Relaxed structures from a DFT study of a recoiling N atom in Si3N4; β-Si3N4 structure, off the threefold axes, bonded to 3 Si, 182-atom cell at 0 K, 56° from pointing at a bonded neighbour, on a line that passes 1.4 Å from the Si atom 1.0 Å ahead

They can include metastable forms, forms that only their symmetry keeps from distorting, and reference structures, such as a clean host or a free molecule. Many lattices were held, and may come from another functional. Learned potentials proposed many of the starting structures, and made any amorphous part.

A supercell after a recoil (104 N and 78 Si atoms), relaxed in r2SCAN:
182
Lattice="11.4032 6.5836 0 11.4032 -6.5836 2.9051 7.6021 0 -11.6204" pbc="T T T"
N 16.173 2.16 -10.854
N 12.735 -0.217 -10.832
Si 12.95 1.51 -10.844
N 11.364 2.185 -10.839
Si 18.673 3.902 -10.842
N 20.319 4.523 -10.83
Si 9.97 1.153 -10.698
N 11.436 -2.279 -9.41
N 14.147 -2.187 -9.378
N 18.974 -2.186 -9.376
Si 17.377 -1.515 -9.381
Si 12.752 -1.157 -9.387
Si 20.355 -1.147 -9.383
N 17.558 0.206 -9.39
N 25.174 0.179 -9.385
N 13.791 1.943 -9.396
N 21.337 2.221 -9.405
Si 23.126 2.605 -9.394
Si 15.366 2.667 -9.4
Si 21.167 4.15 -9.403
N 15.128 4.37 -9.43
N 17.878 4.423 -9.409
Si 16.469 5.456 -9.411
Si 9.972 1.153 -8.069
N 20.413 -0.162 -7.953
N 27.939 -0.2 -7.974
N 11.366 2.191 -7.95
N 16.164 2.168 -7.95
N 18.934 2.255 -7.962
N 20.401 4.464 -7.958
Si 16.748 -5.066 -7.945
N 15.156 -4.392 -7.932
N 19.966 -4.412 -7.909
Si 14.953 -2.676 -7.922
Si 22.552 -2.686 -7.938
N 16.534 -1.968 -7.934
N 24.129 -1.981 -7.942
N 12.728 -0.21 -7.947
Si 25.211 1.113 -7.92
Si 17.583 1.185 -7.945
Si 12.957 1.52 -7.938
Si 20.491 1.575 -7.894
N 23.787 2.108 -7.917
Si 18.682 4.073 -7.881
N 6.914 -1.068 -6.907
N 9.953 0.191 -6.573
N 17.564 -4.597 -6.492
Si 19.143 -3.892 -6.483
N 11.35 -2.212 -6.496
N 14.131 -2.156 -6.49
N 18.964 -2.172 -6.497
N 21.746 -2.183 -6.491
Si 9.745 -1.527 -6.518
Si 17.37 -1.502 -6.487
Si 24.954 -1.532 -6.48
Si 12.715 -1.158 -6.487
Si 20.36 -1.148 -6.495
N 17.568 0.217 -6.496
N 25.116 0.19 -6.474
N 13.802 1.968 -6.49
N 21.389 1.956 -6.467
Si 15.393 2.704 -6.489
Si 22.973 2.659 -6.463
N 15.194 4.417 -6.511
Si 13.597 5.063 -6.48
Si 16.613 5.509 -6.541
N 17.838 4.078 -6.28
Si 16.689 -5.047 -5.057
N 19.96 -4.425 -5.059
N 27.679 -0.127 -5.123
Si 9.979 1.131 -5.092
N 8.568 2.138 -5.055
N 11.361 2.177 -5.052
N 12.377 -4.416 -5.02
N 15.12 -4.341 -5.029
Si 22.557 -2.678 -5.032
Si 14.934 -2.641 -5.029
N 8.944 -2.005 -5.029
N 16.529 -1.956 -5.039
N 24.135 -1.976 -5.021
N 5.127 -0.215 -5.01
N 12.759 -0.212 -5.035
N 20.404 -0.24 -5.028
Si 17.585 1.128 -5.022
Si 25.191 1.142 -5.016
Si 12.957 1.513 -5.045
Si 20.588 1.473 -5.001
N 16.184 2.149 -5.031
Si 11.166 3.895 -5.037
N 12.754 4.594 -5.024
N 19 2.111 -4.941
Si 18.801 3.812 -4.903
N 17.554 -4.632 -3.599
Si 19.15 -3.955 -3.595
Si 11.587 -3.918 -3.56
N 11.366 -2.203 -3.565
N 14.145 -2.154 -3.567
N 18.96 -2.228 -3.589
N 21.749 -2.198 -3.577
Si 9.774 -1.53 -3.583
Si 17.372 -1.542 -3.579
Si 5.148 -1.18 -3.584
Si 12.736 -1.153 -3.574
Si 20.345 -1.19 -3.58
N 9.958 0.194 -3.612
N 17.553 0.178 -3.57
N 25.122 0.208 -3.554
N 21.417 1.944 -3.557
N 6.182 1.953 -3.579
N 13.791 1.954 -3.586
Si 7.772 2.641 -3.595
Si 15.381 2.651 -3.584
N 10.355 4.397 -3.585
N 15.169 4.363 -3.565
Si 13.581 5.051 -3.564
N 17.96 4.382 -3.508
Si 9.985 1.141 -2.152
Si 13.781 -5.443 -2.096
Si 16.744 -5.089 -2.127
N 12.395 -4.399 -2.103
N 15.157 -4.398 -2.113
Si 7.364 -2.688 -2.073
Si 14.95 -2.686 -2.124
N 8.949 -1.983 -2.114
N 16.538 -1.993 -2.127
N 5.162 -0.232 -2.118
N 12.769 -0.206 -2.118
N 20.374 -0.227 -2.134
Si 17.6 1.129 -2.124
Si 5.348 1.493 -2.129
Si 12.951 1.515 -2.142
Si 20.57 1.497 -2.114
N 16.188 2.143 -2.127
N 8.58 2.151 -2.14
N 11.363 2.189 -2.134
N 18.978 2.177 -2.088
Si 11.159 3.907 -2.13
N 12.745 4.609 -2.103
N 10.008 -4.625 -0.667
Si 11.591 -3.912 -0.653
N 14.152 -2.18 -0.666
N 18.974 -2.224 -0.684
Si 17.381 -1.555 -0.679
Si 9.786 -1.526 -0.668
Si 5.134 -1.172 -0.666
Si 12.763 -1.151 -0.666
Si 20.349 -1.176 -0.685
N 9.96 0.197 -0.687
N 17.583 0.168 -0.679
N 6.188 1.943 -0.677
N 13.787 1.968 -0.684
Si 15.384 2.646 -0.686
Si 7.769 2.652 -0.689
N 10.332 4.412 -0.69
N 13.741 -6.39 -0.632
N 6.541 -2.189 -0.635
N 11.381 -2.19 -0.643
N 2.327 0.189 -0.577
N 15.163 4.36 -0.644
Si 13.571 5.051 -0.635
Si 12.917 1.538 0.738
Si 13.777 -5.454 0.84
N 12.39 -4.414 0.806
N 15.16 -4.413 0.802
Si 7.365 -2.686 0.8
Si 14.952 -2.696 0.784
N 8.945 -1.974 0.786
N 16.537 -1.991 0.777
N 12.818 -0.18 0.796
N 20.37 -0.215 0.76
Si 9.96 1.137 0.77
Si 17.633 1.102 0.771
Si 20.574 1.507 0.779
N 16.198 2.085 0.757
N 11.333 2.189 0.768
N 18.98 2.181 0.792
N 9.994 -4.614 2.232
Si 11.579 -3.91 2.247
N 14.14 -2.184 2.232
N 18.961 -2.216 2.211
Si 17.371 -1.547 2.23
Si 20.328 -1.159 2.211
